Relaxed point defects in ScZr7Sn8Ni4Pd4 (Imm2)

Each is one defect in a periodic cell, named by the atoms that it adds and removes. Nearby atoms may have rearranged, and its site needn't be the most stable one. Unless it was free, the lattice is the bulk crystal's, which may come from another functional.

One Sn vacancy (Ni16Pd16Sc4Sn31Zr28), relaxed in r2SCAN:
95
Lattice="-8.7842 8.8107 0 17.5684 0 0 0 0 -12.5831" pbc="T T T"
Ni 0 2.165 -12.567
Ni 0 6.646 -12.567
Sc 0 0.01 -11.093
Zr 4.392 0 -11.09
Zr 13.176 0 -11.09
Sn -2.197 2.21 -11.061
Sn 2.197 2.21 -11.061
Sn 6.598 2.197 -11.059
Sn 10.97 2.197 -11.059
Zr 0 4.405 -11.109
Zr 4.396 4.405 -11.078
Zr 8.784 4.405 -11.094
Zr 13.172 4.405 -11.078
Sn -2.197 6.6 -11.061
Sn 2.197 6.6 -11.061
Sn 6.598 6.614 -11.059
Sn 10.97 6.614 -11.059
Sc 0 8.801 -11.093
Pd 2.208 0.006 -9.44
Pd 15.361 0.006 -9.44
Pd -2.191 4.405 -9.448
Pd 2.191 4.405 -9.448
Pd 6.582 4.405 -9.438
Pd 10.987 4.405 -9.438
Pd -2.208 8.805 -9.44
Pd 2.208 8.805 -9.44
Sn 0 4.405 -7.852
Sn 4.392 0 -7.823
Sn 8.784 0.008 -7.828
Sn 13.176 0 -7.823
Zr -2.197 2.204 -7.795
Zr 2.197 2.204 -7.795
Zr 6.581 2.203 -7.796
Zr 10.987 2.203 -7.796
Sn -4.388 4.405 -7.788
Sn 4.388 4.405 -7.788
Sn 8.784 4.405 -7.818
Zr -6.581 6.608 -7.796
Zr -2.197 6.607 -7.795
Zr 2.197 6.607 -7.795
Zr 6.581 6.608 -7.796
Sn 8.784 8.802 -7.828
Ni 0 2.204 -6.305
Ni 4.372 2.174 -6.302
Ni 8.784 2.208 -6.29
Ni 13.197 2.174 -6.302
Ni -4.372 6.636 -6.302
Ni 0 6.607 -6.305
Ni 4.372 6.636 -6.302
Ni 8.784 6.603 -6.29
Zr 0 4.405 -4.861
Zr 4.392 0 -4.797
Zr 8.784 0.021 -4.799
Zr 13.176 0 -4.797
Sn -2.171 2.196 -4.755
Sn 2.171 2.196 -4.755
Sn 6.567 2.223 -4.77
Sn 11.002 2.223 -4.77
Zr 8.784 4.405 -4.781
Sn -6.567 6.588 -4.77
Sn -2.171 6.615 -4.755
Sn 2.171 6.615 -4.755
Sn 6.567 6.588 -4.77
Zr 8.784 8.789 -4.799
Sc -4.326 4.405 -4.744
Sc 4.326 4.405 -4.744
Pd 6.587 0.007 -3.148
Pd 10.981 0.007 -3.148
Pd -2.125 4.405 -3.11
Pd 2.125 4.405 -3.11
Pd 6.568 4.405 -3.13
Pd 11 4.405 -3.13
Pd -6.587 8.803 -3.148
Pd 6.587 8.803 -3.148
Sn 4.392 0 -1.534
Sn 8.784 0.014 -1.534
Sn 13.176 0 -1.534
Zr 2.197 2.177 -1.493
Zr 6.583 2.209 -1.505
Zr 10.986 2.209 -1.505
Zr 15.372 2.177 -1.493
Sn -4.353 4.405 -1.514
Sn 4.353 4.405 -1.514
Sn 8.784 4.405 -1.545
Zr -6.583 6.601 -1.505
Zr -2.197 6.634 -1.493
Zr 2.197 6.634 -1.493
Zr 6.583 6.601 -1.505
Sn 8.784 8.797 -1.534
Ni 4.38 2.2 -0.01
Ni 8.784 2.234 -0.032
Ni 13.189 2.2 -0.01
Ni -4.38 6.611 -0.01
Ni 4.38 6.611 -0.01
Ni 8.784 6.577 -0.032
